Relaxed structures: P4/mbm Nb3B2(100) on P21/c La2SiO5(100)

5 cells of Nb3B2(100) on 2 of La2SiO5(100), with [01-1] along [001]; the film is strained by +4.6% and −1.3% in the plane and −0.4% along its normal. The learned potential PET-MAD placed the film on the substrate, for up to three pairs of terminations. DFT then relaxed up to 6 Å on each side of the interface, with the rest of the substrate held and the rest of the film rigid, and the same atoms of each slab alone.

The interface (40 B, 48 La, 60 Nb, 120 O and 24 Si atoms), relaxed in r2SCAN+rVV10:
292
Lattice="7.0117 0 0 0 15.003 0 0 0 51.2" pbc="T T F"
O 3.188 2.057 6.742
O 5.381 4.184 6.701
La 3.077 4.416 6.72
La 6.583 6.833 6.719
O 1.875 7.061 6.699
O 3.188 9.559 6.742
O 5.381 11.686 6.701
La 3.077 11.918 6.72
La 6.583 14.335 6.719
O 1.875 14.562 6.699
O 6.694 1.685 6.752
O 6.694 9.187 6.752
Si 2.995 0.573 7.331
Si 6.502 3.172 7.336
Si 2.995 8.075 7.331
Si 6.502 10.673 7.336
O 0.812 4.177 7.368
O 4.316 7.069 7.368
O 0.812 11.678 7.368
O 4.316 14.571 7.368
O 2.751 0.82 8.974
O 6.256 2.931 8.979
O 3.131 4.634 8.971
O 6.638 6.611 8.971
O 2.751 8.322 8.974
O 6.256 10.433 8.979
O 3.131 12.136 8.971
O 6.638 14.112 8.971
La 0.793 4.695 9.855
La 4.298 6.557 9.853
La 0.793 12.196 9.855
La 4.298 14.059 9.853
La 0.518 1.007 10.098
La 4.025 2.742 10.101
La 0.518 8.509 10.098
La 4.025 10.243 10.101
O 5.261 0.927 10.983
O 1.755 2.817 10.984
O 5.261 8.428 10.983
O 1.755 10.319 10.984
O 5.526 4.762 11.052
O 2.02 6.491 11.052
O 5.526 12.263 11.052
O 2.02 13.992 11.052
O 0.614 0.531 12.564
O 4.12 3.22 12.564
Si 5.333 4.335 12.615
Si 1.827 6.917 12.615
O 0.614 8.032 12.564
O 4.12 10.722 12.564
Si 5.333 11.837 12.615
Si 1.827 14.418 12.615
O 3.093 0.281 13.193
O 6.598 3.47 13.193
O 3.093 7.782 13.193
O 6.598 10.972 13.193
La 5.428 1.155 13.411
La 1.922 2.596 13.411
La 5.428 8.656 13.411
La 1.922 10.098 13.411
O 1.589 5.646 13.57
O 5.095 5.607 13.57
O 1.589 13.147 13.57
O 5.095 13.108 13.57
O 0.286 1.856 15.201
O 3.792 1.895 15.201
O 0.286 9.357 15.201
O 3.792 9.396 15.201
La 6.964 4.905 15.361
La 3.458 6.347 15.361
La 6.964 12.407 15.361
La 3.458 13.848 15.361
O 2.288 4.032 15.578
O 5.793 7.221 15.578
O 2.288 11.533 15.578
O 5.793 14.722 15.578
Si 0.047 0.585 16.156
Si 3.553 3.166 16.156
O 4.766 4.281 16.207
O 1.26 6.971 16.207
Si 0.047 8.086 16.156
Si 3.553 10.668 16.156
O 4.766 11.783 16.207
O 1.26 14.472 16.207
O 6.862 0.994 17.733
O 3.356 2.757 17.733
O 6.862 8.495 17.733
O 3.356 10.259 17.733
O 0.116 4.699 17.788
O 3.622 6.553 17.788
O 0.116 12.201 17.788
O 3.622 14.055 17.788
La 4.862 4.686 18.681
La 1.357 6.566 18.681
La 4.862 12.187 18.681
La 1.357 14.068 18.681
La 4.567 0.935 18.884
La 1.062 2.816 18.884
La 4.567 8.437 18.884
La 1.062 10.317 18.884
O 2.303 0.948 19.777
O 5.808 2.802 19.777
O 2.568 4.744 19.832
O 6.074 6.508 19.832
O 2.303 8.45 19.777
O 5.808 10.304 19.777
O 2.568 12.246 19.832
O 6.074 14.009 19.832
O 4.664 0.531 21.358
O 1.158 3.22 21.358
Si 2.371 4.335 21.409
Si 5.877 6.917 21.409
O 4.664 8.032 21.358
O 1.158 10.722 21.358
Si 2.371 11.837 21.409
Si 5.877 14.418 21.409
O 0.131 0.281 21.987
O 3.637 3.47 21.987
O 0.131 7.782 21.987
O 3.637 10.972 21.987
La 2.466 1.155 22.204
La 5.972 2.596 22.204
La 2.466 8.656 22.204
La 5.972 10.098 22.204
O 2.132 5.607 22.364
O 5.638 5.646 22.364
O 2.132 13.108 22.364
O 5.638 13.147 22.364
O 0.83 1.895 23.995
O 4.335 1.856 23.995
O 0.83 9.396 23.995
O 4.335 9.357 23.995
La 4.002 4.905 24.154
La 0.496 6.347 24.154
La 4.002 12.407 24.154
La 0.496 13.848 24.154
O 6.337 4.032 24.372
O 2.831 7.221 24.372
O 6.337 11.533 24.372
O 2.831 14.722 24.372
Si 4.097 0.585 24.95
Si 0.591 3.166 24.95
Si 4.097 8.086 24.95
Si 0.591 10.668 24.95
O 1.804 4.281 25.001
O 5.31 6.971 25.001
O 1.804 11.783 25.001
O 5.31 14.472 25.001
O 3.87 0.903 26.535
O 0.434 2.666 26.486
O 0.645 6.641 26.517
O 3.903 8.52 26.534
O 0.383 10.331 26.54
O 4.091 4.835 26.57
O 0.642 14.038 26.65
O 4.136 12.244 26.693
La 1.834 4.716 27.442
La 5.106 2.811 27.45
La 5.435 6.599 27.478
La 1.862 12.225 27.537
La 1.63 8.458 27.599
La 5.412 14.071 27.597
La 1.618 0.948 27.724
La 5.104 10.383 27.801
O 6.511 4.613 28.103
O 2.918 2.824 28.32
O 6.449 8.551 28.449
O 6.326 0.982 28.584
O 2.67 10.341 28.672
O 6.718 12.241 28.909
O 2.408 6.497 29.021
O 3.285 14.153 29.077
Si 6.413 4.534 29.759
O 5.267 3.383 29.98
O 5.972 6.035 30.075
O 1.723 0.854 30.176
O 0.764 3.786 30.169
O 5.027 10.841 30.182
O 3.869 8.079 30.444
Si 6.284 11.882 30.484
Si 3.019 14.907 30.509
La 2.973 3.211 30.643
Si 2.751 6.886 30.588
La 6.174 8.243 30.787
La 6.548 1.438 30.939
O 4.147 0.962 31.085
La 2.82 10.204 31.086
O 5.994 13.309 31.243
O 1.548 7.799 31.292
O 0.385 10.922 31.265
O 3.067 5.549 31.462
O 2.743 13.855 31.748
B 3.119 14.192 33.083
B 1.731 2.324 33.188
B 4.532 11.255 33.245
B 0.313 5.321 33.286
Nb 5.458 13.382 33.286
Nb 3.927 1.627 33.45
B 5.993 8.326 33.364
Nb 2.525 4.69 33.456
Nb 1.153 7.588 33.483
Nb 6.764 10.547 33.453
Nb 1.121 0.143 34.242
Nb 6.782 3.188 34.19
Nb 5.396 6.152 34.228
Nb 4.031 9.118 34.278
Nb 2.578 12.055 34.295
B 5.854 0.774 34.669
B 4.436 3.767 34.712
B 1.674 9.744 34.717
B 0.26 12.759 34.691
B 3.068 6.775 34.758
Nb 3.688 14.6 35.273
Nb 2.291 2.604 35.413
Nb 5.12 11.594 35.445
Nb 0.914 5.625 35.464
Nb 6.541 8.61 35.5
B 0.067 1.421 35.931
B 5.686 4.422 35.973
B 4.301 7.407 36
B 2.901 10.414 35.987
B 1.476 13.428 35.966
Nb 6.212 14.094 36.447
Nb 4.825 2.085 36.465
Nb 3.429 5.084 36.497
Nb 2.046 8.095 36.509
Nb 0.626 11.098 36.492
Nb 1.989 0.561 37.319
Nb 0.585 3.576 37.343
Nb 3.4 12.591 37.338
Nb 6.196 6.573 37.362
Nb 4.805 9.58 37.367
B 2.898 2.914 37.816
B 1.501 5.916 37.836
B 0.103 8.925 37.849
B 5.704 11.928 37.827
B 4.292 14.916 37.775
Nb 6.514 1.108 38.459
Nb 5.112 4.109 38.459
Nb 3.71 7.109 38.459
Nb 2.307 10.11 38.459
Nb 0.905 13.111 38.459
B 1.72 2.309 39.114
B 0.318 5.309 39.114
B 5.928 8.31 39.114
B 4.525 11.311 39.114
B 3.123 14.311 39.114
Nb 4.01 1.631 39.541
Nb 2.608 4.631 39.541
Nb 1.205 7.632 39.541
Nb 6.815 10.632 39.541
Nb 5.412 13.633 39.541
Nb 1.205 0.137 40.435
Nb 6.814 3.138 40.435
Nb 5.412 6.138 40.435
Nb 4.01 9.139 40.435
Nb 2.607 12.139 40.435
B 5.94 0.816 40.847
B 4.538 3.817 40.847
B 3.135 6.817 40.847
B 1.733 9.818 40.847
B 0.331 12.819 40.847
Nb 2.294 2.602 41.551
Nb 0.891 5.602 41.551
Nb 6.501 8.603 41.551
Nb 5.098 11.604 41.551
Nb 3.696 14.604 41.551
B 0.136 1.43 42.227
B 5.745 4.431 42.227
B 4.343 7.431 42.227
B 2.941 10.432 42.227
B 1.538 13.433 42.227
Nb 4.867 2.116 42.606
Nb 3.465 5.116 42.606
Nb 2.062 8.117 42.606
Nb 0.66 11.117 42.606
Nb 6.269 14.118 42.606
Nb 2.045 0.59 43.475
Nb 0.643 3.59 43.475
Nb 6.252 6.591 43.475
Nb 4.85 9.591 43.475
Nb 3.448 12.592 43.475
B 4.426 0.028 43.742
B 3.024 3.029 43.742
B 1.622 6.029 43.742
B 0.219 9.03 43.742
B 5.829 12.031 43.742
Nb 6.386 1.07 44.538
Nb 4.983 4.071 44.538
Nb 3.581 7.072 44.538
Nb 2.179 10.072 44.538
Nb 0.776 13.073 44.538

The strained slab of P4/mbm Nb3B2(100) alone (40 B and 60 Nb atoms), relaxed in r2SCAN+rVV10:
100
Lattice="7.0117 0 0 0 15.003 0 0 0 25.6" pbc="T T F"
B 1.68 2.303 7.138
B 0.278 5.304 7.138
B 5.887 8.304 7.138
B 4.485 11.305 7.138
B 3.083 14.306 7.138
Nb 3.83 1.533 7.359
Nb 2.428 4.534 7.359
Nb 1.025 7.534 7.359
Nb 6.635 10.535 7.359
Nb 5.232 13.536 7.359
Nb 1.115 0.134 8.106
Nb 6.725 3.134 8.106
Nb 5.322 6.135 8.106
Nb 3.92 9.135 8.106
Nb 2.518 12.136 8.106
B 5.808 0.768 8.608
B 4.406 3.769 8.608
B 3.003 6.769 8.608
B 1.601 9.77 8.608
B 0.199 12.77 8.608
Nb 2.263 2.608 9.328
Nb 0.86 5.608 9.328
Nb 6.47 8.609 9.328
Nb 5.067 11.61 9.328
Nb 3.665 14.61 9.328
B 0.036 1.42 9.851
B 5.645 4.42 9.851
B 4.243 7.421 9.851
B 2.841 10.421 9.851
B 1.438 13.422 9.851
Nb 4.792 2.105 10.38
Nb 3.39 5.106 10.38
Nb 1.988 8.106 10.38
Nb 0.585 11.107 10.38
Nb 6.195 14.108 10.38
Nb 1.934 0.577 11.245
Nb 0.532 3.577 11.245
Nb 6.141 6.578 11.245
Nb 4.739 9.579 11.245
Nb 3.337 12.579 11.245
B 2.851 2.924 11.719
B 1.449 5.925 11.719
B 0.046 8.926 11.719
B 5.656 11.926 11.719
B 4.254 14.927 11.719
Nb 6.466 1.113 12.359
Nb 5.063 4.113 12.359
Nb 3.661 7.114 12.359
Nb 2.259 10.114 12.359
Nb 0.856 13.115 12.359
B 1.672 2.313 13.014
B 0.269 5.314 13.014
B 5.879 8.315 13.014
B 4.476 11.315 13.014
B 3.074 14.316 13.014
Nb 3.961 1.635 13.44
Nb 2.559 4.636 13.44
Nb 1.157 7.636 13.44
Nb 6.766 10.637 13.44
Nb 5.364 13.637 13.44
Nb 1.156 0.142 14.334
Nb 6.765 3.142 14.334
Nb 5.363 6.143 14.334
Nb 3.961 9.143 14.334
Nb 2.558 12.144 14.334
B 5.891 0.821 14.747
B 4.489 3.821 14.747
B 3.087 6.822 14.747
B 1.684 9.822 14.747
B 0.282 12.823 14.747
Nb 2.245 2.606 15.45
Nb 0.843 5.607 15.45
Nb 6.452 8.607 15.45
Nb 5.05 11.608 15.45
Nb 3.647 14.609 15.45
B 0.087 1.435 16.127
B 5.697 4.435 16.127
B 4.294 7.436 16.127
B 2.892 10.437 16.127
B 1.489 13.437 16.127
Nb 4.818 2.12 16.506
Nb 3.416 5.121 16.506
Nb 2.014 8.121 16.506
Nb 0.611 11.122 16.506
Nb 6.221 14.123 16.506
Nb 1.996 0.594 17.374
Nb 0.594 3.595 17.374
Nb 6.204 6.595 17.374
Nb 4.801 9.596 17.374
Nb 3.399 12.597 17.374
B 4.378 0.033 17.642
B 2.975 3.033 17.642
B 1.573 6.034 17.642
B 0.171 9.034 17.642
B 5.78 12.035 17.642
Nb 6.337 1.075 18.438
Nb 4.934 4.075 18.438
Nb 3.532 7.076 18.438
Nb 2.13 10.077 18.438
Nb 0.728 13.077 18.438
